Relaxed point defects in LaRhSe3 (Pnma)

Each is one defect in a periodic cell, named by the atoms that it adds and removes. Nearby atoms may have rearranged, and its site needn't be the most stable one. Unless it was free, the lattice is the bulk crystal's, which may come from another functional.

One interstitial Rh atom (La16Rh17Se48, charge +3), loosely relaxed in r2SCAN+rVV10:
81
Lattice="8.1244 -7.9728 0 8.1244 7.9728 0 0 0 13.5737" pbc="T T T"
Se 5.333 0.977 0.012
Se 5.342 4.953 0.022
Rh 9.605 -3.005 0.503
Rh 1.413 0.963 0.681
Rh 9.548 1.005 0.678
Rh 9.514 4.967 0.674
Se 8.176 -0.995 1.227
Se 8.174 -4.937 1.253
Se 8.133 2.973 1.38
Se 8.131 6.966 1.383
La 12.946 2.919 2.228
La 4.852 -1.022 2.297
La 13.088 -1.008 2.319
La 4.958 2.956 2.336
Rh 8.062 -2.899 2.639
Se 10.742 -2.995 2.802
Se 2.619 0.99 2.897
Se 10.734 0.985 2.895
Se 10.713 4.974 2.885
Se 6.702 0.916 3.877
Se 14.83 1.042 3.867
Se 6.68 4.971 3.897
Se 6.208 -3.131 3.982
La 8.981 3.002 4.492
La 8.974 6.98 4.489
La 9.096 -5.028 4.584
La 9.094 -0.947 4.605
Se 12.199 -0.989 5.418
Se 4.069 2.993 5.414
Se 4.041 -0.992 5.469
Se 12.17 2.997 5.477
Rh 5.466 0.991 6.115
Rh 13.602 1.019 6.103
Rh 5.474 4.988 6.112
Rh 5.438 -2.963 6.241
Se 6.882 -4.988 6.81
Se 9.427 -2.981 6.799
Se 6.873 -0.974 6.811
Se 14.995 -0.996 6.789
Se 1.269 0.987 6.833
Se 9.418 1.028 6.829
Se 6.865 2.981 6.793
Se 9.401 4.986 6.809
Rh 10.817 -4.978 7.48
Rh 2.668 -0.987 7.513
Rh 10.823 -0.985 7.478
Rh 10.799 3.001 7.517
Se 4.085 1.01 8.146
Se 12.228 1.003 8.149
Se 4.042 -2.97 8.234
Se 12.224 -2.983 8.154
La 7.272 -6.988 9.123
La 7.299 -3 9.09
La 7.284 0.977 9.12
La 7.27 4.968 9.101
Se 9.604 -4.981 9.687
Se 1.436 -0.993 9.709
Se 9.605 -1.003 9.688
Se 9.558 2.992 9.71
Se 5.525 -4.989 10.663
Se 5.521 -1.011 10.664
Se 13.673 -1.008 10.689
Se 5.548 2.972 10.694
La 3.184 -2.995 11.224
La 11.401 -2.988 11.217
La 3.224 0.993 11.204
La 11.35 1.009 11.199
Se 8.097 -3.019 12.126
Se 8.133 -6.995 12.219
Se 8.129 0.979 12.209
Se 8.116 4.964 12.216
Rh 6.715 -4.995 12.885
Rh 6.715 -1.031 12.883
Rh 14.867 -1.014 12.908
Rh 6.74 2.966 12.917
Se 10.99 -5.051 13.523
Se 5.3 -2.998 13.534
Se 11.005 -0.964 13.517
Se 10.886 2.994 13.528
Se 2.763 -1.006 13.556
Se 13.449 0.969 13.552

One interstitial Rh atom (La16Rh17Se48, charge +1), loosely relaxed in r2SCAN+rVV10:
81
Lattice="8.1244 -7.9728 0 8.1244 7.9728 0 0 0 13.5737" pbc="T T T"
Se 2.751 -0.99 0.003
Rh 9.458 -2.99 0.636
Rh 9.465 0.999 0.637
Rh 1.343 1.019 0.693
Rh 9.468 4.967 0.69
Se 8.082 -4.963 1.375
Se 8.074 -0.993 1.368
Se 8.087 2.979 1.373
Se 8.068 6.973 1.368
La 12.707 -1.017 2.133
La 4.855 2.93 2.227
La 12.992 3.029 2.242
La 4.958 -1.015 2.291
Se 10.658 -3.019 2.862
Se 2.617 1.012 2.865
Se 10.668 1.026 2.861
Se 10.74 4.972 2.867
Rh 15.066 -1.02 3.499
Se 6.677 -2.996 3.91
Se 6.674 0.993 3.901
Se 14.783 1.316 3.911
Se 6.653 4.628 3.89
La 9.063 -4.949 4.539
La 8.96 -0.983 4.484
La 9.077 2.971 4.538
La 1.249 -0.984 4.641
Se 12.199 -0.994 5.361
Se 4.078 2.985 5.426
Se 12.203 2.998 5.435
Se 4.149 -0.995 5.464
Rh 5.499 -2.997 6.136
Rh 5.499 1.011 6.13
Rh 13.615 1.013 6.085
Rh 5.489 4.973 6.072
Se 15.064 -0.996 6.712
Se 6.898 -4.983 6.811
Se 9.42 -2.97 6.801
Se 6.911 -0.997 6.811
Se 9.423 0.993 6.804
Se 6.903 2.99 6.803
Se 9.44 4.968 6.849
Se 1.319 1.03 6.855
Rh 10.84 -0.992 7.443
Rh 10.843 -4.966 7.486
Rh 2.728 -0.991 7.509
Rh 10.841 2.984 7.493
Se 12.252 -2.961 8.148
Se 4.116 -2.997 8.196
Se 4.118 1.019 8.188
Se 12.248 0.976 8.156
La 7.252 -6.982 9.094
La 7.272 -2.996 9.115
La 7.272 0.997 9.113
La 7.246 4.97 9.097
Se 9.594 -0.988 9.644
Se 9.582 -4.983 9.679
Se 1.445 -0.995 9.679
Se 9.579 3.001 9.684
Se 5.51 -4.983 10.679
Se 5.507 -0.996 10.67
Se 13.653 -0.991 10.688
Se 5.508 2.984 10.682
La 3.188 -2.967 11.248
La 11.327 -2.98 11.183
La 3.179 0.992 11.243
La 11.32 1.007 11.202
Se 8.094 -6.984 12.22
Se 8.089 -2.997 12.181
Se 8.093 0.997 12.182
Se 8.091 4.989 12.219
Rh 6.699 -4.979 12.895
Rh 6.705 -0.999 12.876
Rh 14.805 -1 12.932
Rh 6.701 2.981 12.894
Se 10.8 -0.995 13.422
Se 10.854 -4.978 13.522
Se 5.291 -2.984 13.55
Se 5.29 0.978 13.548
Se 10.861 3 13.534
Se 5.272 4.96 13.547
Se 13.396 1.009 13.563

One interstitial Rh atom (La16Rh17Se48, charge +2, atomic moments summing to 0.8 μB), loosely relaxed in r2SCAN+rVV10:
81
Lattice="8.1244 -7.9728 0 8.1244 7.9728 0 0 0 13.5737" pbc="T T T"
Se 5.329 0.982 0.001
Se 5.342 4.96 0.02
Rh 9.603 -2.999 0.512
Rh 1.412 0.967 0.681
Rh 9.545 1.017 0.675
Rh 9.51 4.976 0.671
Se 8.181 -0.99 1.229
Se 8.177 -4.944 1.266
Se 8.132 2.982 1.385
Se 8.129 6.968 1.384
La 12.953 2.917 2.226
La 4.864 -1.014 2.292
La 13.094 -0.997 2.315
La 4.963 2.941 2.325
Rh 8.071 -2.891 2.655
Se 10.756 -2.998 2.803
Se 2.617 0.986 2.898
Se 10.731 0.985 2.894
Se 10.711 4.97 2.88
Se 6.705 0.919 3.879
Se 14.83 1.033 3.871
Se 6.677 4.969 3.895
Se 6.196 -3.131 3.98
La 8.985 2.997 4.497
La 8.982 6.973 4.49
La 9.092 -5.028 4.581
La 9.093 -0.954 4.601
Se 12.197 -0.99 5.413
Se 4.068 2.987 5.41
Se 4.037 -0.997 5.465
Se 12.163 2.996 5.474
Rh 5.462 0.984 6.115
Rh 13.594 1.018 6.105
Rh 5.467 4.985 6.109
Rh 5.428 -2.97 6.247
Se 6.875 -4.985 6.813
Se 9.423 -2.987 6.798
Se 6.867 -0.983 6.814
Se 14.997 -0.994 6.784
Se 1.266 0.987 6.831
Se 9.406 1.019 6.834
Se 6.867 2.976 6.787
Se 9.392 4.984 6.81
Rh 10.82 -4.985 7.476
Rh 2.668 -0.991 7.51
Rh 10.825 -0.988 7.477
Rh 10.797 2.999 7.516
Se 4.035 -2.975 8.245
Se 12.226 -2.988 8.158
Se 4.088 1.004 8.153
Se 12.226 1.002 8.156
La 7.271 -6.988 9.117
La 7.293 -3.002 9.09
La 7.275 0.984 9.118
La 7.267 4.967 9.093
Se 9.605 -4.982 9.683
Se 1.434 -0.997 9.708
Se 9.603 -1.002 9.685
Se 9.56 2.991 9.712
Se 5.526 -4.989 10.668
Se 5.522 -1.013 10.665
Se 13.674 -1.006 10.688
Se 5.543 2.975 10.696
La 3.185 -2.987 11.234
La 11.396 -2.985 11.22
La 3.22 0.985 11.214
La 11.348 1.008 11.202
Se 8.106 -3.012 12.125
Se 8.14 -6.989 12.21
Se 8.135 0.986 12.202
Se 8.122 4.97 12.204
Rh 6.722 -4.993 12.888
Rh 6.721 -1.022 12.884
Rh 14.871 -1.012 12.905
Rh 6.745 2.974 12.915
Se 10.993 -5.039 13.525
Se 5.306 -2.999 13.54
Se 11.003 -0.958 13.521
Se 13.45 0.967 13.548
Se 10.895 2.996 13.528
Se 2.778 -1.003 13.562

Se in place of one La atom (La15Rh16Se49, charge +1), loosely relaxed in r2SCAN+rVV10:
80
Lattice="8.1244 -7.9728 0 8.1244 7.9728 0 0 0 13.5737" pbc="T T T"
Se 5.356 1.001 0.026
Se 13.439 0.99 0.004
Se 5.298 4.95 0.003
Rh 9.509 -3.013 0.684
Rh 1.349 0.999 0.68
Rh 9.518 0.992 0.653
Rh 9.503 5.003 0.664
Se 8.088 -4.976 1.383
Se 8.107 -0.993 1.354
Se 8.116 2.978 1.354
Se 8.092 6.965 1.378
La 4.864 -1.018 2.306
La 13.04 -1.027 2.301
La 4.855 2.999 2.323
La 13.04 3 2.299
Se 10.7 -2.986 2.899
Se 2.576 1.001 2.903
Se 10.719 0.999 2.871
Se 10.703 4.999 2.878
Se 6.643 -2.976 3.911
Se 6.627 0.997 3.895
Se 14.756 0.994 3.892
Se 6.645 4.968 3.912
La 8.943 -4.978 4.453
La 8.972 -0.988 4.452
La 8.983 3.009 4.455
La 8.944 6.998 4.452
Se 4.077 -0.985 5.433
Se 12.184 -1.015 5.421
Se 4.075 2.97 5.44
Se 12.179 3.001 5.417
Rh 5.457 -2.985 6.135
Rh 13.565 0.991 6.115
Rh 5.458 4.971 6.139
Rh 5.502 0.992 6.159
Se 9.433 1.001 6.744
Se 6.857 -5 6.793
Se 9.409 -2.991 6.762
Se 6.892 -1.016 6.806
Se 14.981 -0.994 6.796
Se 1.215 1.008 6.781
Se 6.891 2.99 6.808
Se 9.403 5.001 6.762
Rh 10.777 -4.984 7.483
Rh 2.653 -0.987 7.472
Rh 10.808 -1 7.463
Rh 10.807 3.001 7.462
Se 3.995 0.998 8.114
Se 4.066 -2.97 8.185
Se 12.196 -3.001 8.19
Se 12.199 1.001 8.172
La 7.418 0.985 9.037
La 7.251 -6.992 9.149
La 7.342 -3.059 9.055
La 7.327 5 9.066
Se 9.559 -5.026 9.671
Se 1.431 -0.965 9.66
Se 9.6 -1.016 9.683
Se 9.597 3.002 9.683
Se 5.501 -4.928 10.69
Se 13.624 -1.066 10.694
Se 5.521 -0.94 10.754
Se 5.516 2.907 10.752
Se 3.888 0.925 10.905
La 11.242 -3.091 11.295
La 3.109 -2.894 11.287
La 11.366 1.003 11.262
Se 8.11 -6.98 12.222
Se 8.115 -3.007 12.188
Se 8.143 0.987 12.171
Se 8.11 4.995 12.185
Rh 6.709 -4.991 12.903
Rh 6.713 -0.973 12.889
Rh 14.834 -0.996 12.903
Rh 6.716 2.95 12.884
Se 2.76 -0.917 13.534
Se 10.893 -5.045 13.565
Se 5.292 -2.971 13.572
Se 10.924 -1.016 13.558
Se 10.92 3.009 13.552

Se in place of one La atom (La15Rh16Se49, charge -1), loosely relaxed in r2SCAN+rVV10:
80
Lattice="8.1244 -7.9728 0 8.1244 7.9728 0 0 0 13.5737" pbc="T T T"
Se 10.892 -5.063 0.05
Se 5.331 4.911 0.021
Se 5.38 0.971 0.053
Rh 9.524 -3.049 0.682
Rh 1.356 0.975 0.68
Rh 9.564 0.963 0.693
Rh 9.542 4.993 0.707
Se 8.087 -5 1.378
Se 8.126 -1.015 1.387
Se 8.172 2.953 1.444
Se 8.106 6.946 1.385
La 4.904 -0.995 2.291
La 13.048 -1.024 2.285
La 4.93 2.937 2.326
La 13.048 2.961 2.278
Se 10.743 -3.018 2.892
Se 2.584 0.994 2.899
Se 10.758 0.985 2.907
Se 10.751 4.989 2.905
Se 6.629 -2.993 3.898
Se 14.77 0.981 3.89
Se 6.657 4.965 3.918
Se 6.639 0.986 3.963
La 8.975 -1.005 4.429
La 8.972 6.98 4.443
La 8.952 -4.971 4.453
La 8.992 3 4.474
Se 12.172 -1.03 5.398
Se 4.062 2.974 5.424
Se 12.158 2.996 5.4
Se 4.034 -0.949 5.452
Rh 5.422 -2.976 6.107
Rh 13.546 0.988 6.092
Rh 5.447 4.964 6.128
Rh 5.458 1.02 6.187
Se 9.347 -2.966 6.725
Se 9.414 0.984 6.743
Se 6.816 -4.996 6.758
Se 6.855 -0.993 6.775
Se 14.963 -1.004 6.774
Se 1.186 0.99 6.757
Se 6.883 2.986 6.824
Se 9.393 5.004 6.771
Rh 10.703 -4.982 7.411
Rh 10.793 -1.014 7.448
Rh 2.621 -0.971 7.506
Rh 10.787 2.993 7.457
Se 4.039 -2.972 8.166
Se 12.162 -3.038 8.166
Se 12.18 0.987 8.158
Se 3.944 1.068 8.206
La 7.184 -7 9.122
La 7.196 -3.009 9.057
La 7.409 0.918 9.078
La 7.31 5.002 9.067
Se 9.336 -4.97 9.512
Se 1.358 -0.966 9.672
Se 9.617 -1.048 9.672
Se 9.612 3.012 9.691
Se 5.641 -1.005 10.632
Se 5.473 -4.982 10.695
Se 13.602 -1.077 10.705
Se 5.776 2.903 10.787
Se 3.628 1.843 10.897
La 11.25 -3.199 11.209
La 3.217 -2.784 11.243
La 11.332 0.988 11.28
Se 8.124 -7.006 12.207
Se 8.152 -3.029 12.202
Se 8.194 0.953 12.23
Se 8.16 4.969 12.21
Rh 6.721 -5.015 12.891
Rh 6.767 -1.012 12.896
Rh 14.848 -1.03 12.906
Rh 6.811 2.927 12.979
Se 10.946 -1.061 13.55
Se 5.326 -2.985 13.572
Se 2.789 -0.952 13.557
Se 13.453 0.964 13.565
Se 10.947 3.007 13.554

Se in place of one La atom (La15Rh16Se49, charge -3), loosely relaxed in r2SCAN+rVV10:
80
Lattice="8.1244 -7.9728 0 8.1244 7.9728 0 0 0 13.5737" pbc="T T T"
Se 10.941 -1.041 0.018
Se 13.455 0.985 0.001
Se 5.335 4.913 0.049
Se 10.959 -4.974 0.247
Rh 1.366 1.011 0.735
Rh 9.549 0.988 0.69
Rh 9.547 5.01 0.711
Rh 9.517 -3 0.783
Se 8.08 -4.975 1.416
Se 8.101 -0.978 1.393
Se 8.159 2.986 1.425
Se 8.107 6.97 1.395
La 4.935 -0.969 2.246
La 13.078 -1.037 2.282
La 4.986 2.943 2.34
La 13.066 2.988 2.276
Se 2.605 0.986 2.937
Se 10.78 0.987 2.891
Se 10.781 4.988 2.904
Se 10.749 -2.983 2.961
Se 6.654 -2.988 3.91
Se 6.73 0.97 3.885
Se 14.778 0.982 3.905
Se 6.695 4.973 3.916
La 8.998 6.962 4.436
La 8.958 -4.984 4.452
La 8.982 -0.99 4.457
La 9.013 2.983 4.453
Se 4.083 -1.003 5.395
Se 12.191 -1.028 5.394
Se 4.125 2.949 5.355
Se 12.188 2.979 5.391
Rh 5.452 -2.997 6.119
Rh 5.48 0.97 6.106
Rh 13.572 0.976 6.11
Rh 5.472 4.949 6.112
Se 9.356 -2.991 6.748
Se 1.236 0.96 6.719
Se 9.401 4.968 6.734
Se 6.854 -5.004 6.813
Se 6.873 -1.022 6.81
Se 14.983 -1.015 6.774
Se 9.396 0.982 6.774
Se 6.891 2.955 6.792
Rh 10.776 -5.018 7.325
Rh 2.658 -0.993 7.428
Rh 10.797 -1.035 7.447
Rh 10.811 2.978 7.453
Se 12.18 -3.045 8.146
Se 4.077 1.01 8.122
Se 4.061 -2.984 8.168
Se 12.186 0.969 8.167
La 15.29 0.912 9.109
La 7.276 0.973 9.13
La 7.304 4.964 9.074
La 7.178 -2.969 9.163
Se 9.472 -5.016 9.368
Se 1.349 -1.022 9.587
Se 9.619 -1.066 9.677
Se 9.638 2.985 9.675
Se 5.492 -4.994 10.714
Se 13.605 -1.063 10.719
Se 5.549 -0.971 10.665
Se 5.761 3.016 10.662
Se 2.64 1.858 10.954
La 11.334 -3.307 11.328
La 3.149 -2.782 11.261
La 11.31 0.957 11.281
Se 8.113 -6.996 12.236
Se 8.195 -3.034 12.211
Se 8.174 0.982 12.22
Se 8.178 5 12.224
Rh 6.73 -5 12.914
Rh 6.761 -0.996 12.881
Rh 14.836 -1.002 12.931
Rh 6.806 2.978 12.922
Se 5.308 1.005 13.52
Se 10.943 3.013 13.55
Se 5.318 -2.969 13.563
Se 2.791 -0.928 13.572

Se in place of one La atom (La15Rh16Se49, charge -2, atomic moments summing to 0.8 μB), loosely relaxed in r2SCAN+rVV10:
80
Lattice="8.1244 -7.9728 0 8.1244 7.9728 0 0 0 13.5737" pbc="T T T"
Se 10.943 -1.036 0.012
Se 2.788 -0.927 0
Se 5.348 4.933 0.026
Se 10.942 -4.975 0.25
Rh 9.548 0.986 0.68
Rh 9.543 5 0.704
Rh 9.516 -2.996 0.77
Rh 1.367 1.008 0.757
Se 8.078 -4.969 1.421
Se 8.106 -0.978 1.389
Se 8.15 2.971 1.411
Se 8.113 6.959 1.392
La 4.932 -0.979 2.259
La 13.07 -1.021 2.295
La 4.997 2.936 2.346
La 13.06 2.983 2.28
Se 2.616 0.983 2.947
Se 10.773 0.988 2.882
Se 10.772 4.985 2.898
Se 10.751 -2.985 2.95
Se 6.658 -2.991 3.91
Se 6.717 0.97 3.892
Se 14.778 0.983 3.904
Se 6.693 4.971 3.908
La 8.998 6.971 4.443
La 8.965 -4.994 4.461
La 8.985 -0.983 4.462
La 9.013 2.974 4.457
Se 4.079 -1.006 5.402
Se 12.186 -1.023 5.397
Se 4.112 2.955 5.365
Se 12.184 2.979 5.397
Rh 5.452 -2.996 6.118
Rh 5.471 0.974 6.106
Rh 13.571 0.978 6.111
Rh 5.466 4.952 6.107
Se 1.238 0.959 6.73
Se 9.398 4.969 6.735
Se 6.855 -5.004 6.811
Se 9.361 -2.997 6.758
Se 6.871 -1.017 6.803
Se 14.98 -1.018 6.769
Se 9.395 0.981 6.779
Se 6.886 2.957 6.789
Rh 10.788 -5.027 7.346
Rh 2.657 -0.998 7.432
Rh 10.799 -1.033 7.451
Rh 10.805 2.979 7.455
Se 12.184 -3.042 8.146
Se 4.076 0.993 8.132
Se 4.06 -2.986 8.168
Se 12.184 0.973 8.165
La 15.281 0.903 9.088
La 7.282 0.966 9.122
La 7.3 4.961 9.073
La 7.172 -2.961 9.152
Se 9.465 -5.024 9.378
Se 1.345 -1.019 9.594
Se 9.62 -1.061 9.684
Se 9.629 2.99 9.683
Se 5.504 -4.993 10.706
Se 13.612 -1.062 10.716
Se 5.549 -0.967 10.666
Se 5.711 3 10.673
Se 2.657 1.856 10.991
La 3.165 -2.781 11.247
La 11.333 -3.255 11.313
La 11.318 0.97 11.279
Se 8.168 -6.956 12.245
Se 8.192 -3.023 12.213
Se 8.163 0.979 12.214
Se 8.17 4.981 12.223
Rh 6.75 -4.985 12.901
Rh 6.755 -0.993 12.882
Rh 14.871 -1.02 12.908
Rh 6.782 2.964 12.914
Se 5.3 0.992 13.521
Se 10.946 3.014 13.544
Se 5.324 -2.98 13.555
Se 13.48 0.979 13.566

Se in place of one Rh atom (La16Rh15Se49, charge +1), loosely relaxed in r2SCAN+rVV10:
80
Lattice="8.1244 -7.9728 0 8.1244 7.9728 0 0 0 13.5737" pbc="T T T"
Se 5.293 0.992 0.027
Se 13.452 0.993 0.018
Rh 9.507 -2.932 0.666
Rh 9.513 0.996 0.663
Rh 9.512 4.931 0.665
Se 1.387 1.002 0.771
Se 8.034 -4.811 1.409
Se 8.103 -0.972 1.378
Se 8.105 2.972 1.374
Se 8.029 6.802 1.412
La 4.961 -1.036 2.342
La 13.03 -1.018 2.328
La 4.958 3.003 2.342
La 13.031 2.99 2.332
Se 10.719 -2.982 2.885
Se 10.723 0.996 2.878
Se 10.72 4.978 2.887
Se 2.641 0.988 2.993
Se 6.673 -2.996 3.927
Se 6.668 0.993 3.916
Se 14.801 0.991 3.887
Se 6.663 4.978 3.927
La 8.976 -4.965 4.521
La 8.995 -0.984 4.479
La 8.997 2.996 4.479
La 8.97 6.972 4.516
Se 4.054 -1.001 5.417
Se 12.175 -1.003 5.413
Se 4.046 2.99 5.418
Se 12.175 2.983 5.409
Rh 5.45 -2.991 6.115
Rh 5.449 0.995 6.12
Rh 13.576 0.99 6.106
Rh 5.444 4.977 6.124
Se 6.851 -4.991 6.803
Se 9.378 -2.981 6.794
Se 6.862 -1.001 6.787
Se 14.979 -1.009 6.792
Se 1.261 0.987 6.794
Se 9.383 1.001 6.778
Se 6.86 2.987 6.795
Se 9.389 4.979 6.79
Rh 10.789 -4.982 7.469
Rh 2.674 -0.999 7.468
Rh 10.79 -0.992 7.463
Rh 10.796 2.983 7.459
Se 4.075 -2.995 8.166
Se 12.184 -2.985 8.169
Se 4.063 0.999 8.168
Se 12.195 0.996 8.151
La 7.253 -6.978 9.075
La 7.251 -2.985 9.098
La 7.251 0.984 9.089
La 7.262 4.977 9.093
Se 9.568 -4.983 9.678
Se 1.458 -0.997 9.679
Se 9.564 -0.976 9.666
Se 9.566 2.974 9.66
Se 5.529 -4.995 10.689
Se 5.504 -0.999 10.693
Se 13.653 -0.992 10.688
Se 5.513 2.983 10.685
La 3.191 -3.026 11.198
La 11.327 -2.959 11.18
La 3.222 1.006 11.225
La 11.324 1.003 11.245
Se 8.094 -6.983 12.134
Se 8.12 -2.965 12.185
Se 8.114 0.991 12.197
Se 8.12 4.953 12.186
Rh 6.739 -4.974 12.891
Rh 6.716 -0.988 12.904
Rh 14.865 -1.009 12.891
Rh 6.717 2.975 12.901
Se 10.994 -4.84 13.563
Se 5.308 -2.983 13.572
Se 2.872 -1.124 13.564
Se 10.939 -0.981 13.557
Se 10.937 2.977 13.561
Se 5.308 4.964 13.568

Se in place of one Rh atom (La16Rh15Se49, charge -1), loosely relaxed in r2SCAN+rVV10:
80
Lattice="8.1244 -7.9728 0 8.1244 7.9728 0 0 0 13.5737" pbc="T T T"
Se 10.9 -4.75 0.038
Se 5.276 0.994 0.047
Se 13.502 0.994 0.004
Rh 9.476 -2.833 0.698
Rh 9.506 1.004 0.673
Se 1.443 1.071 0.658
Rh 9.509 4.878 0.67
Se 8.065 -0.916 1.385
Se 8.073 2.959 1.39
Se 8.105 6.808 1.384
Se 7.857 -4.508 1.511
La 4.962 -1.052 2.29
La 13.088 -0.995 2.293
La 4.942 2.993 2.33
La 13.091 3.014 2.266
Se 10.737 -2.941 2.897
Se 2.675 0.968 2.928
Se 10.736 1.001 2.88
Se 10.738 4.951 2.884
Se 6.656 0.991 3.93
Se 14.825 0.992 3.885
Se 6.665 4.982 3.928
Se 6.637 -2.988 3.992
La 8.99 -4.968 4.445
La 8.99 -0.982 4.471
La 8.998 2.994 4.467
La 9 6.967 4.467
Se 4.075 -1.007 5.412
Se 12.193 -1.002 5.398
Se 4.057 2.989 5.414
Se 12.2 2.991 5.413
Rh 5.448 0.992 6.138
Rh 13.595 0.99 6.107
Rh 5.455 4.973 6.124
Rh 5.465 -2.98 6.165
Se 1.273 0.991 6.749
Se 6.88 -4.993 6.795
Se 9.379 -2.991 6.769
Se 6.87 -0.996 6.813
Se 15.001 -1.017 6.786
Se 9.381 0.995 6.763
Se 6.863 2.981 6.802
Se 9.386 4.973 6.769
Rh 2.668 -1.005 7.446
Rh 10.796 -0.996 7.443
Rh 10.793 2.976 7.448
Rh 10.79 -4.986 7.458
Se 12.197 0.989 8.145
Se 4.047 -3.001 8.201
Se 12.183 -2.987 8.172
Se 4.047 0.992 8.187
La 7.285 -6.979 9.069
La 7.257 -3.009 9.1
La 7.224 0.986 9.105
La 7.259 4.956 9.1
Se 1.456 -1.007 9.649
Se 9.573 -0.982 9.648
Se 9.549 2.938 9.641
Se 9.591 -5.002 9.677
Se 5.573 -5.03 10.666
Se 5.498 -0.991 10.672
Se 13.667 -1 10.68
Se 5.466 2.955 10.699
La 3.221 -3.071 11.158
La 11.321 -2.968 11.201
La 11.346 1.003 11.24
La 3.095 0.943 11.448
Se 8.149 -7.006 12.121
Se 8.13 -2.927 12.188
Se 8.123 1.004 12.19
Se 8.127 4.927 12.182
Rh 6.783 -4.958 12.903
Rh 6.704 -0.978 12.885
Rh 14.894 -1.019 12.885
Rh 6.703 2.977 12.896
Se 5.317 -3.027 13.447
Se 2.972 -1.371 13.482
Se 10.948 2.949 13.545
Se 10.957 -0.952 13.552
Se 5.317 4.985 13.554

Se in place of one Rh atom (La16Rh15Se49, charge -3), loosely relaxed in r2SCAN+rVV10:
80
Lattice="8.1244 -7.9728 0 8.1244 7.9728 0 0 0 13.5737" pbc="T T T"
Rh 9.539 0.99 0.647
Rh 9.53 4.856 0.588
Rh 9.523 -2.884 0.663
Se 7.835 6.454 1.309
Se 8.117 -0.952 1.373
Se 8.118 2.94 1.351
Se 7.982 -4.628 1.472
Se 8.595 -7.328 1.709
La 4.91 -0.972 2.277
La 13.071 -0.995 2.278
La 4.932 2.985 2.258
La 13.128 2.997 2.262
Se 10.738 4.984 2.819
Se 10.761 -2.943 2.873
Se 10.75 1.014 2.863
Se 2.988 1.086 3.237
Se 6.729 1.013 3.91
Se 6.638 -2.966 3.98
Se 14.699 1 4.034
Se 6.642 4.995 3.98
La 9.009 -4.979 4.418
La 9.018 7.088 4.377
La 9.008 -0.975 4.468
La 9.018 3.043 4.466
Se 4.125 -1.025 5.419
Se 12.185 -0.979 5.434
Se 4.141 3.047 5.417
Se 12.18 3.014 5.423
Rh 5.496 1.007 6.124
Rh 5.478 -2.975 6.176
Rh 13.542 1.016 6.184
Rh 5.485 5.003 6.182
Se 9.389 -2.989 6.739
Se 1.276 1.015 6.75
Se 9.396 5.031 6.722
Se 6.892 -5.001 6.812
Se 6.889 -0.993 6.812
Se 15.029 -0.942 6.811
Se 9.384 1.016 6.759
Se 6.889 2.999 6.798
Rh 10.811 -4.966 7.417
Rh 2.691 -0.981 7.428
Rh 10.777 -0.986 7.46
Rh 10.774 3.009 7.455
Se 4.047 -2.983 8.209
Se 12.166 -2.979 8.191
Se 4.077 1.014 8.155
Se 12.123 1.023 8.245
La 7.296 -6.966 9.124
La 7.261 -3.018 9.083
La 7.244 1.006 9.098
La 7.268 4.991 9.05
Se 9.599 -4.972 9.623
Se 1.478 -1.005 9.639
Se 9.543 -0.995 9.66
Se 9.556 2.992 9.656
Se 13.615 -1.001 10.585
Se 5.552 -4.985 10.694
Se 5.524 -0.985 10.671
Se 5.503 2.968 10.658
La 11.322 -3.007 11.243
La 11.349 0.996 11.217
La 3.239 -2.998 11.256
La 3.045 1.007 11.413
Se 8.147 -7.006 12.02
Se 8.129 4.894 12.106
Se 8.153 -2.975 12.181
Se 8.14 0.982 12.172
Rh 14.87 -1.09 12.783
Rh 6.805 -4.986 12.896
Rh 6.74 -0.999 12.878
Rh 6.721 2.953 12.859
Se 10.891 -4.894 13.515
Se 5.352 -3.017 13.524
Se 2.797 -1.112 13.495
Se 10.979 -0.961 13.519
Se 13.517 0.97 13.537
Se 11.002 2.938 13.527
Se 5.302 4.966 13.476
Se 5.3 0.977 13.561

Se in place of one Rh atom (La16Rh15Se49, charge -2, atomic moments summing to 0.7 μB), loosely relaxed in r2SCAN+rVV10:
80
Lattice="8.1244 -7.9728 0 8.1244 7.9728 0 0 0 13.5737" pbc="T T T"
Se 13.53 0.979 0.001
Rh 9.518 4.877 0.609
Rh 9.516 -2.897 0.663
Rh 9.527 0.991 0.65
Se 7.881 6.555 1.334
Se 8.109 -0.958 1.372
Se 8.109 2.95 1.354
Se 7.969 -4.639 1.46
Se 0.824 0.721 1.72
La 4.97 3.02 2.23
La 4.948 -1.005 2.262
La 13.031 -1.011 2.293
La 13.083 3.004 2.274
Se 10.726 5.002 2.835
Se 10.743 -2.97 2.877
Se 10.731 1.013 2.868
Se 2.958 1.103 3.23
Se 6.702 1.009 3.907
Se 6.633 -2.971 3.969
Se 14.696 0.997 3.97
Se 6.643 4.991 3.963
La 8.962 -4.987 4.44
La 8.982 7.073 4.412
La 8.998 -0.985 4.465
La 9.005 3.036 4.467
Se 4.11 -1.026 5.414
Se 12.171 -0.996 5.42
Se 4.115 3.014 5.404
Se 12.167 3.011 5.413
Rh 5.478 0.996 6.125
Rh 13.531 1.004 6.147
Rh 5.468 -2.981 6.165
Rh 5.472 4.994 6.161
Se 9.381 -2.995 6.745
Se 9.384 5.019 6.732
Se 6.865 -5.007 6.815
Se 6.883 -0.998 6.8
Se 15.005 -0.955 6.798
Se 1.258 1.006 6.766
Se 9.378 1.009 6.755
Se 6.877 2.991 6.797
Rh 10.802 -4.977 7.42
Rh 2.679 -0.989 7.429
Rh 10.774 -0.993 7.454
Rh 10.772 3.002 7.452
Se 4.046 -2.987 8.197
Se 12.169 -2.984 8.178
Se 4.064 1.003 8.159
Se 12.139 1.013 8.206
La 7.293 -6.981 9.137
La 7.262 -3 9.085
La 7.245 0.987 9.094
La 7.264 4.99 9.057
Se 9.595 -4.971 9.63
Se 1.473 -1.009 9.642
Se 9.559 -0.99 9.663
Se 9.56 2.981 9.657
Se 13.627 -1.005 10.616
Se 5.552 -4.989 10.694
Se 5.521 -0.985 10.671
Se 5.506 2.966 10.656
La 3.237 -2.995 11.24
La 11.332 -3.001 11.242
La 11.355 0.995 11.229
La 3.062 0.998 11.394
Se 8.164 -6.994 12.038
Se 8.135 4.915 12.118
Se 8.151 -2.972 12.177
Se 8.135 0.985 12.173
Rh 14.893 -1.05 12.806
Rh 6.806 -4.985 12.894
Rh 6.736 -0.997 12.877
Rh 6.724 2.966 12.86
Se 10.914 -4.886 13.521
Se 5.348 -3.022 13.516
Se 2.83 -1.131 13.497
Se 10.968 -0.965 13.531
Se 10.976 2.953 13.536
Se 5.322 4.993 13.486
Se 5.302 0.984 13.562
